Relaxed point defects in CdHSBr (P63mc)

Each is one defect in a periodic cell, named by the atoms that it adds and removes. Nearby atoms may have rearranged, and its site needn't be the most stable one. Unless it was free, the lattice is the bulk crystal's, which may come from another functional.

One Br vacancy (Br13Cd14H14S14, charge +1), loosely relaxed in r2SCAN+rVV10:
55
Lattice="10.2197 -3.5402 0 8.1758 7.0804 0 0 0 11.9309" pbc="T T T"
S 4.084 0.002 1.046
S 10.221 3.527 1.046
S 14.319 3.544 1.046
S 10.211 -3.536 1.06
S 8.185 0.005 1.056
S 12.266 -0.016 1.058
S 6.137 3.539 1.07
H 4.062 0.043 2.392
H 8.135 0.043 2.401
H 12.315 0.016 2.403
H 6.136 3.544 2.417
H 10.202 3.505 2.392
H 14.349 3.545 2.393
H 8.171 7.03 2.406
Br 6.208 -1.238 4.277
Br 4.076 2.279 4.281
Br 12.196 2.331 4.271
Br 8.24 2.375 4.277
Br 16.3 2.383 4.272
Br 10.234 5.971 4.282
Cd 14.301 1.078 5.91
Cd 6.231 1.206 5.916
Cd 12.264 4.716 5.869
Cd 8.107 4.784 5.917
Cd 7.936 -2.482 6.187
Cd 2.263 1.033 6.178
Cd 10.237 1.443 6.189
S 10.199 -3.423 6.932
S 12.186 -0.068 6.945
S 8.28 -0.038 6.955
S 6.135 3.534 7.048
S 4.303 -0.095 7.141
S 14.14 3.381 7.14
S 10.174 3.772 7.142
H 10.179 -3.329 8.281
H 8.362 -0.064 8.304
H 12.133 -0.123 8.295
H 6.129 3.533 8.398
H 4.275 -0.112 8.491
H 14.154 3.415 8.49
H 10.204 3.746 8.491
Br 8.171 -2.353 10.144
Br 2.037 1.176 10.135
Br 10.23 1.177 10.14
Br 6.156 1.187 10.173
Br 14.301 1.153 10.177
Br 8.154 4.738 10.173
Br 12.267 4.72 10.205
Cd 10.223 -1.178 11.828
Cd 6.143 -1.173 11.888
Cd 12.274 2.342 11.884
Cd 16.346 2.345 11.876
Cd 4.097 2.356 11.871
Cd 8.172 2.365 11.873
Cd 10.205 5.901 11.881

One Br vacancy (Br13Cd14H14S14, charge -1), relaxed in r2SCAN+rVV10:
55
Lattice="10.2197 -3.5402 0 8.1758 7.0804 0 0 0 11.9309" pbc="T T T"
Cd 16.331 2.299 0.04
Cd 12.269 2.37 0.041
Cd 6.107 -1.179 0.069
Cd 4.047 2.373 0.087
S 4.051 -0.014 1.133
S 8.177 -0.002 1.135
S 10.206 3.539 1.111
S 8.187 7.03 1.126
S 12.212 -0.004 1.17
S 6.135 3.505 1.152
S 14.301 3.523 1.166
H 8.427 6.824 2.443
H 12.34 -0.095 2.513
H 4.068 -0.042 2.482
H 8.132 0.291 2.457
H 10.227 3.543 2.459
H 14.135 3.464 2.504
H 6.14 3.687 2.493
Br 6.077 -1.15 4.199
Br 8.24 2.187 4.235
Br 16.375 2.216 4.173
Br 3.877 2.357 4.23
Br 12.208 2.42 4.207
Br 10.134 5.933 4.206
Cd 9.47 -1.599 4.354
Cd 14.305 1.265 5.866
Cd 6.258 0.989 5.995
Cd 1.895 1.1 5.961
Cd 12.509 4.611 6.009
Cd 8.084 4.964 6.034
Cd 9.971 1.226 6.21
S 12.164 0.036 6.92
S 6.116 3.441 6.917
S 4.044 -0.027 6.987
S 10.2 3.673 6.986
S 14.431 3.459 7.205
S 10.129 -3.429 7.273
S 8.142 -0.145 7.325
H 4.11 -0.073 8.332
H 12.047 -0.026 8.264
H 13.71 3.033 8.261
H 6.085 3.42 8.265
H 10.156 3.693 8.335
H 8.821 6.756 8.316
H 8.025 0.661 8.4
Br 2.06 1.203 10.23
Br 10.28 1.167 10.249
Br 8.136 4.638 10.208
Br 12.253 4.747 10.233
Br 14.3 1.137 10.265
Br 6.062 1.201 10.271
Br 8.162 -2.388 10.361
Cd 10.223 -1.214 11.909
Cd 8.172 2.325 11.927
Cd 10.199 5.878 11.889

One S vacancy (Br14Cd14H14S13, charge +2), loosely relaxed in r2SCAN+rVV10:
55
Lattice="10.2197 -3.5402 0 8.1758 7.0804 0 0 0 11.9309" pbc="T T T"
Cd 6.162 -1.146 0.142
Cd 12.266 2.374 0.128
Cd 8.174 2.323 0.178
Cd 4.147 2.355 0.192
S 4.002 -0.063 1.045
S 12.197 -0.051 1.044
S 14.415 3.503 1.028
S 10.222 3.667 1.039
S 8.316 -0.082 1.093
S 6.175 3.671 1.089
H 8.563 -0.22 2.416
H 3.864 -0.137 2.383
H 11.944 -0.146 2.368
H 14.552 3.398 2.366
H 6.182 3.872 2.424
H 10.237 3.92 2.364
H 8.224 6.14 3.94
Br 9.864 6.201 3.93
Br 6.153 -1.21 4.137
Br 16.672 2.498 4.127
Br 4.055 2.423 4.169
Br 12.315 2.426 4.196
Br 10.206 -0.978 4.254
Br 8.129 2.585 4.323
Cd 6.111 1.153 5.768
Cd 8.229 -2.232 5.886
Cd 2.032 1.243 5.891
Cd 10.12 1.318 5.919
Cd 14.102 1.046 5.996
Cd 12.494 4.616 5.981
Cd 8.029 4.623 6.527
S 4.048 -0.062 6.853
S 10.222 -3.5 6.996
S 8.095 0.069 7.045
S 14.512 3.408 6.981
S 10.314 3.651 7.027
S 12.063 -0.018 7.103
S 5.92 3.413 7.123
H 4.008 -0.114 8.201
H 10.273 -3.32 8.333
H 14.5 3.42 8.328
H 12.295 0.002 8.431
H 7.945 0.082 8.385
H 10.472 3.547 8.363
H 5.775 3.402 8.465
Br 12.507 4.656 10.118
Br 8.277 -2.391 10.216
Br 14.156 1.022 10.191
Br 2.001 1.131 10.206
Br 10.184 1.438 10.168
Br 8.149 4.819 10.172
Br 6.173 1.175 10.363
Cd 10.247 -0.952 11.513
Cd 16.195 2.263 11.542
Cd 10.408 5.784 11.478

One Cd vacancy (Br14Cd13H14S14, charge -2), relaxed in r2SCAN+rVV10:
55
Lattice="10.2197 -3.5402 0 8.1758 7.0804 0 0 0 11.9309" pbc="T T T"
S 6.123 3.535 0.929
S 4.15 0.012 0.991
S 14.29 3.484 0.993
S 10.18 3.601 0.993
S 10.279 -3.478 1.269
S 8.197 -0.066 1.263
S 12.172 0.032 1.252
H 7.391 0.372 2.249
H 4.146 0.041 2.337
H 12.94 0.499 2.254
H 6.129 3.531 2.276
H 14.3 3.466 2.34
H 10.159 3.615 2.34
H 8.274 6.229 2.256
Br 6.071 -1.177 4.319
Br 10.226 -1.179 4.313
Br 4.131 2.348 4.266
Br 16.321 2.335 4.264
Br 8.167 2.405 4.268
Br 12.292 2.415 4.315
Br 10.255 5.845 4.32
Cd 8.178 -2.361 5.93
Cd 2.043 1.174 5.935
Cd 10.222 1.186 5.933
Cd 6.132 1.179 6.009
Cd 14.304 1.179 5.997
Cd 8.173 4.726 6.002
Cd 12.263 4.72 6.149
S 4.061 0.039 7.109
S 8.181 0.003 7.076
S 12.261 -0.001 7.076
S 6.128 3.54 7.089
S 10.197 3.501 7.11
S 14.354 3.542 7.105
S 18.388 3.54 7.072
H 12.358 0.028 8.424
H 8.129 0.054 8.425
H 3.9 0.154 8.45
H 6.132 3.548 8.439
H 14.531 3.623 8.446
H 8.153 7.006 8.421
H 10.19 3.29 8.451
Br 8.083 -2.449 10.125
Br 2.158 1.141 10.118
Br 14.278 1.133 10.11
Br 6.181 1.172 10.107
Br 10.189 1.328 10.123
Br 8.142 4.767 10.11
Br 12.268 4.724 10.173
Cd 6.289 -1.151 11.848
Cd 12.208 2.236 11.843
Cd 10.126 6.022 11.845
Cd 8.196 2.144 11.915
Cd 3.876 2.453 11.917
Cd 16.531 2.484 11.923

One Cd vacancy (Br14Cd13H14S14, charge -1, atomic moments summing to 0.7 μB), loosely relaxed in r2SCAN+rVV10:
55
Lattice="10.2197 -3.5402 0 8.1758 7.0804 0 0 0 11.9309" pbc="T T T"
Cd 3.879 2.469 0.045
Cd 16.489 2.458 0.013
S 4.169 0.03 1.035
S 6.129 3.521 0.985
S 14.276 3.476 1.023
S 10.181 3.622 1.035
S 10.295 -3.439 1.199
S 8.19 -0.104 1.157
S 12.094 -0.03 1.262
H 7.55 0.24 2.294
H 12.772 0.405 2.342
H 6.156 3.514 2.333
H 8.29 6.381 2.285
H 4.212 -0.006 2.383
H 14.246 3.496 2.372
H 10.132 3.702 2.38
Br 4.122 2.348 4.249
Br 16.35 2.341 4.241
Br 8.159 2.392 4.244
Br 6.085 -1.16 4.293
Br 10.205 -1.177 4.297
Br 12.298 2.404 4.291
Br 10.233 5.862 4.299
Cd 8.19 -2.353 5.929
Cd 2.045 1.19 5.926
Cd 10.215 1.181 5.917
Cd 14.309 1.172 5.947
Cd 6.138 1.175 5.983
Cd 8.171 4.733 5.973
Cd 12.26 4.73 6.101
S 0.002 0 7.067
S 4.069 0.027 7.077
S 8.184 0.004 7.072
S 12.263 0.01 7.062
S 6.127 3.546 7.065
S 10.204 3.515 7.077
S 14.344 3.54 7.077
H 12.336 0.028 8.41
H 3.954 0.119 8.423
H 8.132 0.054 8.42
H 10.193 3.326 8.418
H 6.113 3.567 8.415
H 14.503 3.59 8.42
H 8.175 7.032 8.416
Br 8.072 -2.46 10.148
Br 6.211 1.156 10.148
Br 8.147 4.763 10.15
Br 2.176 1.147 10.161
Br 14.294 1.126 10.175
Br 10.213 1.363 10.159
Br 12.245 4.753 10.212
Cd 6.208 -1.218 11.766
Cd 10.18 5.997 11.79
Cd 8.203 2.24 11.886
Cd 12.209 2.203 11.905

One interstitial Br atom (Br15Cd14H14S14, charge +1), loosely relaxed in r2SCAN+rVV10:
57
Lattice="10.2197 -3.5402 0 8.1758 7.0804 0 0 0 11.9309" pbc="T T T"
Cd 8.068 2.362 0.038
Cd 10.221 5.744 0.039
Cd 10.129 -1.244 0.051
S 8.091 -0.019 1.018
S 12.214 -0.037 1.019
S 14.305 3.589 1.042
S 8.188 7.004 1.011
S 4.005 0.019 1.063
S 10.22 3.39 1.053
S 6.077 3.583 1.083
H 4.018 0.024 2.411
H 8.069 -0.017 2.365
H 12.257 -0.038 2.366
H 5.874 3.44 2.415
H 10.224 3.423 2.401
H 14.094 3.48 2.372
H 8.166 7.027 2.358
Br 6.254 -1.161 4.14
Br 4.342 2.448 4.087
Br 8.236 2.404 4.107
Br 12.485 2.526 4.098
Br 16.433 2.507 4.096
Br 10.245 5.793 4.092
Br 11.143 -2.045 4.272
Br 9.918 0.049 4.278
Cd 14.368 1.183 5.601
Cd 6.216 1.218 5.714
Cd 12.26 4.713 5.727
Cd 8.166 4.767 5.719
Cd 7.993 -2.458 5.958
S 6.164 3.567 6.905
S 4.195 -0.045 6.956
S 14.186 3.438 7.035
S 10.193 3.676 7.026
S 8.06 -0.092 7.104
S 12.403 0.085 7.066
S 18.245 3.493 7.107
Cd 2.037 1.135 7.459
Cd 10.178 1.215 7.48
H 4.6 -0.315 8.216
H 6.335 3.671 8.241
H 12.951 0.39 8.269
H 10.266 4.157 8.286
H 7.569 -0.214 8.356
H 17.878 3.144 8.359
H 14.375 3.491 8.37
Br 8.123 -2.378 10.205
Br 2.008 1.138 10.212
Br 10.189 1.142 10.217
Br 6.067 1.187 10.175
Br 14.288 1.164 10.172
Br 8.117 4.64 10.222
Br 12.182 4.72 10.177
Cd 6.024 -1.149 11.871
Cd 12.342 2.35 11.907
Cd 4.1 2.382 11.91
Cd 16.317 2.374 11.894

One interstitial Br atom (Br15Cd14H14S14, charge -1), relaxed in r2SCAN+rVV10:
57
Lattice="10.2197 -3.5402 0 8.1758 7.0804 0 0 0 11.9309" pbc="T T T"
Cd 8.172 2.35 0
S 4.128 -0.027 1.008
S 8.195 -0.021 1.029
S 12.253 0.032 1.013
S 6.111 3.526 1.031
S 10.221 3.545 1.033
S 8.133 7.035 0.987
S 14.309 3.533 1.087
H 0.089 0.059 2.333
H 3.915 0.064 2.346
H 12.278 -0.21 2.35
H 8.251 -0.086 2.384
H 6.016 3.522 2.385
H 14.313 3.531 2.436
H 10.258 3.639 2.388
Br 2.018 1.135 3.447
Br 5.912 -1.203 4.241
Br 8.149 2.382 4.184
Br 16.462 2.595 4.249
Br 9.567 -0.764 4.311
Br 12.429 2.171 4.265
Br 4.707 2.763 4.307
Br 10.258 5.091 4.301
Cd 6.262 1.125 5.876
Cd 10.204 1.354 5.908
Cd 8.069 4.655 5.903
Cd 8.144 -2.275 6.043
Cd 2.061 1.217 6.019
Cd 12.252 4.643 6.049
Cd 14.4 1.196 6.072
S 0.03 -0.011 6.985
S 4.109 0.031 6.986
S 12.231 0.024 7.012
S 14.328 3.556 7.102
S 8.181 0.058 7.214
S 6.172 3.52 7.215
S 10.19 3.544 7.227
H 12.188 -0.19 8.342
H 0.218 0.034 8.319
H 3.979 0.174 8.32
H 14.328 3.572 8.449
H 7.758 0.2 8.486
H 10.266 3.102 8.499
H 6.482 3.809 8.495
Br 2.042 1.173 10.116
Br 8.175 -2.403 10.159
Br 6.108 1.188 10.205
Br 10.223 1.154 10.205
Br 14.266 1.201 10.165
Br 8.201 4.712 10.198
Br 12.306 4.735 10.166
Cd 6.178 -1.21 11.881
Cd 10.245 -1.219 11.866
Cd 4.044 2.346 11.881
Cd 16.302 2.321 11.866
Cd 12.262 2.401 11.887
Cd 10.237 5.917 11.873

One interstitial S atom (Br14Cd14H14S15, charge -2), loosely relaxed in r2SCAN+rVV10:
57
Lattice="10.2197 -3.5402 0 8.1758 7.0804 0 0 0 11.9309" pbc="T T T"
Cd 12.246 2.245 0.038
Cd 10.408 -1.089 0.101
Cd 3.891 2.517 0.125
S 10.222 3.639 0.923
S 10.246 -3.497 0.995
S 8.184 0.018 1.003
S 4.11 0.098 0.999
S 6.138 3.605 0.992
S 14.289 3.591 1.043
S 12.239 0.108 1.31
H 0.582 0.223 2.305
H 3.534 0.229 2.294
H 6.152 3.637 2.344
H 10.183 3.667 2.276
H 8.175 0.031 2.356
H 14.343 3.606 2.389
H 12.254 -1.497 3.002
S 2.037 0.771 3.466
Br 5.933 -1.224 4.243
Br 8.099 2.336 4.198
Br 4.594 2.714 4.249
Br 9.698 -0.816 4.272
Br 12.445 2.229 4.324
Br 16.472 2.553 4.256
Br 10.235 4.994 4.33
Cd 6.182 1.111 5.855
Cd 2.033 1.279 5.896
Cd 10.185 1.326 5.901
Cd 8.152 -2.277 5.993
Cd 14.412 1.202 6.023
Cd 8.09 4.655 5.986
Cd 12.268 4.625 6.094
S 0.043 0.016 6.974
S 4.041 0.027 6.961
S 12.242 0.027 7.002
S 14.364 3.554 7.124
S 8.144 0.057 7.159
S 6.147 3.5 7.181
S 10.189 3.507 7.24
H 12.203 -0.299 8.314
H 0.266 0.112 8.302
H 3.913 0.19 8.296
H 7.764 0.174 8.448
H 10.234 3.058 8.511
H 14.424 3.593 8.47
H 6.373 3.766 8.483
Br 2.056 1.278 10.026
Br 14.312 1.23 10.148
Br 8.172 4.775 10.112
Br 12.3 4.752 10.13
Br 8.179 -2.352 10.155
Br 6.134 1.214 10.174
Br 10.185 1.168 10.156
Cd 6.129 -1.142 11.83
Cd 10.262 6.057 11.759
Cd 8.173 2.386 11.856
Cd 16.351 2.435 11.851

One interstitial S atom (Br14Cd14H14S15, charge -1, atomic moments summing to 0.7 μB), loosely relaxed in r2SCAN+rVV10:
57
Lattice="10.2197 -3.5402 0 8.1758 7.0804 0 0 0 11.9309" pbc="T T T"
Cd 10.411 -1.027 0.126
Cd 12.243 2.272 0.097
Cd 3.858 2.602 0.198
S 8.166 0.036 0.914
S 4.116 0.125 0.945
S 6.159 3.616 0.922
S 10.191 3.646 0.941
S 10.24 -3.485 0.994
S 14.286 3.639 0.988
S 12.205 0.15 1.372
H 0.094 -0.003 2.338
H 8.176 0.048 2.261
H 4.054 0.057 2.288
H 6.247 3.657 2.265
H 14.321 3.727 2.332
H 10.124 3.773 2.283
H 12.264 -0.781 3.805
S 2.057 1.424 3.914
Br 4.746 2.48 4.105
Br 5.926 -1.297 4.199
Br 9.558 -0.995 4.169
Br 12.383 2.211 4.249
Br 8.235 2.311 4.155
Br 16.382 2.407 4.158
Br 10.211 5.358 4.227
Cd 6.28 1.035 5.89
Cd 14.403 1.122 5.876
Cd 10.204 1.229 5.874
Cd 8.106 4.611 5.865
Cd 8.06 -2.42 5.958
Cd 12.235 4.59 5.978
Cd 2.043 1.146 6.449
S 4.168 -0.07 7.029
S 12.268 0.058 7.033
S 8.1 6.99 7.004
S 8.229 -0.064 7.122
S 6.139 3.447 7.065
S 14.29 3.444 7.082
S 10.177 3.491 7.114
H 8.048 6.946 8.35
H 4.231 -0.071 8.375
H 7.865 0.148 8.407
H 12.273 0.111 8.383
H 10.249 3.139 8.416
H 14.435 3.481 8.423
H 6.268 3.68 8.389
Br 8.191 -2.378 10.127
Br 6.168 1.202 10.101
Br 2.011 1.28 10.123
Br 10.246 1.255 10.149
Br 8.174 4.799 10.092
Br 12.262 4.781 10.115
Br 14.302 1.201 10.174
Cd 6.124 -1.128 11.706
Cd 8.179 2.401 11.761
Cd 16.344 2.455 11.812
Cd 10.252 5.992 11.753

One interstitial Cd atom (Br14Cd15H14S14, charge +2), relaxed in r2SCAN+rVV10:
57
Lattice="10.2197 -3.5402 0 8.1758 7.0804 0 0 0 11.9309" pbc="T T T"
Cd 8.173 2.362 0.118
S 14.306 3.539 0.927
S 8.026 -0.035 1.068
S 10.324 3.438 1.059
S 6.177 3.695 1.069
S 12.266 -0.107 1.201
S 0.087 0.057 1.192
S 3.994 0.064 1.205
H 17.858 3.239 2.348
H 14.307 3.533 2.277
H 4.64 -0.288 2.352
H 8.085 -0.08 2.415
H 12.264 0.621 2.352
H 10.334 3.529 2.405
H 6.096 3.676 2.416
Cd 2.042 1.18 2.672
Br 6.096 -1.186 4.207
Br 12.289 2.331 4.206
Br 8.181 2.354 4.179
Br 16.366 2.397 4.215
Br 10.302 -1.238 4.274
Br 4.016 2.327 4.261
Br 10.223 5.981 4.254
Cd 6.211 1.126 5.9
Cd 10.228 1.275 5.899
Cd 8.093 4.684 5.903
Cd 12.306 4.76 5.944
Cd 8.187 -2.42 5.968
Cd 14.257 1.191 5.953
Cd 2.042 1.184 6.424
S 8.254 -0.04 6.962
S 6.067 3.487 6.963
S 14.302 3.535 7.031
S 10.212 3.629 6.96
S 4.171 0.01 7.092
S 12.212 0.076 7.101
S 8.141 7.001 7.107
H 8.286 -0.071 8.31
H 6.046 3.472 8.311
H 10.225 3.665 8.307
H 4.275 -0.072 8.434
H 12.237 0.206 8.443
H 14.308 3.538 8.378
H 8.035 6.936 8.45
Br 8.2 -2.334 10.104
Br 14.304 1.138 10.105
Br 12.228 4.745 10.107
Br 6.152 1.194 10.196
Br 10.202 1.194 10.195
Br 8.158 4.698 10.188
Br 2.043 1.176 10.458
Cd 6.006 -1.172 11.724
Cd 12.318 2.251 11.719
Cd 16.411 2.465 11.719
Cd 10.073 -1.089 11.837
Cd 4.246 2.444 11.847
Cd 10.205 5.733 11.823

One interstitial Cd atom (Br14Cd15H14S14, charge +1, atomic moments summing to 0.6 μB), relaxed in r2SCAN+rVV10:
57
Lattice="10.2197 -3.5402 0 8.1758 7.0804 0 0 0 11.9309" pbc="T T T"
Cd 8.177 2.371 0.13
S 14.311 3.577 0.956
S 10.237 -3.512 1.056
S 4.048 -0.003 1.062
S 8.086 -0.02 1.078
S 12.28 -0.023 1.058
S 10.306 3.481 1.069
S 6.137 3.638 1.073
H 4.573 -0.31 2.273
H 12.27 0.558 2.284
H 17.867 3.33 2.276
H 14.28 3.564 2.306
H 8.177 -0.056 2.424
H 6.055 3.577 2.419
H 10.288 3.621 2.411
Cd 2.043 1.171 2.617
Br 6.102 -1.208 4.247
Br 12.304 2.331 4.24
Br 8.182 2.355 4.18
Br 16.365 2.403 4.235
Br 10.221 -1.194 4.33
Br 4.099 2.359 4.314
Br 10.231 5.877 4.316
Cd 6.192 1.156 5.914
Cd 10.204 1.238 5.919
Cd 8.129 4.678 5.909
Cd 8.171 -2.384 5.995
Cd 14.295 1.188 5.966
Cd 12.277 4.724 5.98
Cd 2.038 1.186 6.437
S 8.203 -0.009 7.035
S 6.111 3.514 7.021
S 10.203 3.566 7.031
S 4.161 -0.003 7.111
S 12.229 0.078 7.117
S 14.302 3.533 7.06
S 8.132 7.006 7.122
H 8.161 0.026 8.384
H 6.173 3.547 8.368
H 10.199 3.509 8.379
H 14.313 3.524 8.406
H 4.234 -0.038 8.457
H 12.238 0.157 8.463
H 8.08 6.948 8.468
Br 8.157 -2.298 10.088
Br 14.37 1.162 10.088
Br 12.23 4.677 10.076
Br 6.194 1.226 10.158
Br 10.174 1.209 10.176
Br 8.165 4.646 10.165
Br 2.049 1.176 10.328
Cd 6.05 -1.162 11.715
Cd 12.329 2.298 11.737
Cd 16.384 2.436 11.74
Cd 10.097 -1.092 11.806
Cd 4.226 2.411 11.793
Cd 10.204 5.744 11.768

One interstitial H atom (Br14Cd14H15S14, charge +1), loosely relaxed in r2SCAN+rVV10:
57
Lattice="10.2197 -3.5402 0 8.1758 7.0804 0 0 0 11.9309" pbc="T T T"
Cd 16.347 2.441 0.021
Cd 10.212 -1.084 0.135
Cd 8.212 2.456 0.079
Cd 12.266 2.37 0.177
S 6.048 3.559 1.015
S 10.231 -3.486 1.089
S 12.398 -0.06 1.08
S 8.118 0.086 1.098
S 10.243 3.66 1.143
S 14.309 3.676 1.076
S 4.077 -0.131 1.393
H 4.296 -1.089 2.323
H 12.605 -0.115 2.419
H 0.1 -0.009 2.435
H 7.96 0.051 2.439
H 4.009 0.858 2.352
H 5.848 3.544 2.352
H 14.432 3.705 2.421
H 10.164 3.739 2.488
Br 10.222 -1.186 4.196
Br 4.059 2.337 4.209
Br 8.117 2.368 4.209
Br 12.255 2.416 4.204
Br 16.3 2.379 4.216
Br 6.131 -1.154 4.283
Br 10.155 5.883 4.274
Cd 8.197 -2.34 5.93
Cd 1.995 1.201 5.93
Cd 10.192 1.203 5.867
Cd 14.262 1.282 5.942
Cd 8.126 4.707 5.941
Cd 6.134 1.179 5.951
Cd 12.192 4.734 5.979
S 4.049 0.036 7.017
S 8.194 0.022 7.032
S 12.236 0.031 7.003
S 18.368 3.543 7.046
S 6.063 3.565 7.007
S 10.175 3.53 7.07
S 14.281 3.625 7.051
H 10.151 -3.504 8.392
H 4.026 0.036 8.366
H 8.251 0.016 8.378
H 12.216 0.066 8.35
H 10.164 3.454 8.414
H 6.081 3.567 8.355
H 14.278 3.568 8.396
Br 14.257 1.475 10.124
Br 8.312 -2.298 10.206
Br 2.119 1.208 10.229
Br 6.127 1.244 10.181
Br 8.117 4.715 10.222
Br 10.278 1.234 10.344
Br 12.265 4.882 10.303
Cd 4.122 2.638 11.443
Cd 6.24 -1.108 11.68
Cd 10.139 5.954 11.795

One interstitial H atom (Br14Cd14H15S14, charge -1), relaxed in r2SCAN+rVV10:
57
Lattice="10.2197 -3.5402 0 8.1758 7.0804 0 0 0 11.9309" pbc="T T T"
S 14.317 3.515 0.842
S 10.176 3.589 0.871
S 4.318 -0.341 1.017
S 8.488 -0.131 1.009
S 12.303 0.542 1.012
S 6.021 3.21 0.955
S 7.899 6.684 1.007
Cd 10.691 -1.508 1.427
Cd 3.673 2.083 1.493
H 12.255 1.104 2.237
H 2.031 1.313 2.208
H 14.023 3.451 2.156
H 6.41 3.616 2.178
H 10.251 3.629 2.215
H 7.957 6.168 2.249
H 4.423 -0.805 2.279
H 8.012 0.057 2.255
Br 6.144 -1.151 4.205
Br 8.217 2.405 4.152
Br 16.292 2.362 4.228
Br 10.179 5.986 4.242
Br 10.154 -1.073 4.298
Br 4.156 2.45 4.294
Br 12.302 2.511 4.323
Cd 8.14 -2.378 5.93
Cd 2.014 1.211 5.941
Cd 6.263 1.168 5.885
Cd 8.102 4.768 5.897
Cd 10.2 1.329 6.012
Cd 12.241 4.861 6.009
Cd 14.314 1.265 6.131
S 12.224 0.032 7.019
S 4.116 0.151 7.027
S 6.142 3.52 7.026
S 10.173 3.666 7.026
S 10.203 -3.499 7.052
S 8.222 -0.004 7.051
S 14.281 3.64 7.082
H 10.109 -3.41 8.398
H 12.241 -0.016 8.369
H 4.109 0.101 8.377
H 7.92 0.165 8.364
H 10.15 3.491 8.364
H 6.322 3.579 8.364
H 14.586 3.728 8.402
Br 14.236 1.153 9.893
Br 12.158 4.897 9.925
Br 10.205 1.317 9.952
Br 8.109 4.62 10.003
Br 8.141 -2.586 10.051
Br 6.27 1.03 10.064
Br 1.997 1.303 10.589
Cd 12.266 2.565 11.352
Cd 16.173 2.004 11.607
Cd 6.442 -1.206 11.702
Cd 8.212 2.23 11.7
Cd 10.184 5.978 11.791

Br in place of one S atom (Br15Cd14H14S13, charge +1), loosely relaxed in r2SCAN+rVV10:
56
Lattice="10.2197 -3.5402 0 8.1758 7.0804 0 0 0 11.9309" pbc="T T T"
Cd 12.267 2.358 0
Cd 6.087 -1.182 0.06
Cd 8.164 2.322 0.104
Cd 4.104 2.352 0.075
S 12.209 -0.027 1.024
S 14.362 3.496 1.031
S 8.204 -0.072 1.085
S 3.989 -0.04 1.063
S 6.148 3.597 1.076
S 10.222 3.592 1.052
Br 8.17 7.073 1.352
H 8.352 -0.162 2.424
H 3.84 -0.121 2.404
H 12.115 -0.031 2.371
H 14.35 3.452 2.379
H 6.189 3.581 2.424
H 10.232 3.802 2.387
H 17.391 2.995 2.872
Br 16.504 2.497 4.071
Br 6.225 -1.127 4.229
Br 12.376 2.335 4.241
Br 4.047 2.363 4.228
Br 8.196 2.455 4.222
Br 10.257 -1.06 4.3
Br 10.353 5.839 4.302
Cd 6.108 1.248 5.892
Cd 10.225 1.249 5.913
Cd 12.41 4.741 5.944
Cd 8.23 -2.145 6.034
Cd 2.109 1.136 5.955
Cd 8.331 4.671 6.02
Cd 14.08 1.067 6.105
S 6.115 3.663 6.926
S 8.176 7.078 6.945
S 14.447 3.503 6.961
S 4.154 0.005 7.08
S 8.152 0.176 7.101
S 10.368 3.545 7.081
S 12.121 -0.1 7.179
H 0.054 -0.005 8.293
H 14.469 3.537 8.31
H 6.063 3.74 8.273
H 4.249 0.048 8.425
H 8.141 0.196 8.449
H 10.328 3.386 8.42
H 12.344 -0.024 8.507
Br 8.191 -2.369 10.163
Br 1.961 1.123 10.2
Br 14.291 1.088 10.18
Br 10.158 1.292 10.216
Br 8.156 4.739 10.155
Br 12.356 4.659 10.16
Br 6.103 1.148 10.292
Cd 10.191 -1.132 11.707
Cd 16.36 2.356 11.689
Cd 10.262 5.831 11.658

Br in place of one Cd atom (Br15Cd13H14S14, charge +1), loosely relaxed in r2SCAN+rVV10:
56
Lattice="10.2197 -3.5402 0 8.1758 7.0804 0 0 0 11.9309" pbc="T T T"
Br 10.193 -0.968 0.039
Cd 10.087 6.054 0.227
Cd 16.516 2.452 0.387
S 14.249 3.495 1.019
S 10.206 3.598 1.024
S 4.176 0.018 1.096
S 6.065 3.477 1.065
S 8.479 0.031 1.184
S 11.962 0.018 1.172
S 8.214 6.948 1.701
H 8.901 -0.426 2.408
H 11.501 -0.375 2.404
H 4.26 0.238 2.428
H 6.195 3.251 2.392
H 14.086 3.543 2.361
H 10.214 3.607 2.375
H 8.264 5.917 2.569
Br 8.117 2.398 4.143
Br 6.254 -1.181 4.16
Br 10.23 -1.047 4.231
Br 4.041 2.318 4.206
Br 12.293 2.311 4.153
Br 16.249 2.337 4.298
Br 10.354 5.895 4.261
Cd 12.368 4.705 5.841
Cd 14.249 1.112 5.925
Cd 6.175 1.188 5.885
Cd 10.219 1.295 5.874
Cd 8.119 4.74 5.93
Cd 8.13 -2.323 5.963
Cd 2.127 1.161 5.978
S 10.222 3.634 6.936
S 10.225 -3.487 6.96
S 4.174 -0.016 7.023
S 8.22 0.046 7.02
S 12.206 -0.005 7.043
S 6.111 3.533 7.044
S 14.304 3.505 7.072
H 10.215 -3.493 8.308
H 10.18 3.406 8.269
H 4.28 -0.016 8.367
H 8.169 0.082 8.366
H 12.35 0.052 8.384
H 6.14 3.518 8.391
H 14.089 3.7 8.391
Br 10.093 1.726 9.99
Br 12.216 4.946 10.125
Br 6.26 1.125 10.211
Br 7.96 5.049 10.224
Br 8.204 -2.3 10.33
Br 14.081 1.04 10.279
Br 1.95 1.163 10.322
Cd 12.178 2.583 11.578
Cd 8.143 2.699 11.634
Cd 4.12 2.259 11.728
Cd 6.087 -1.249 11.79
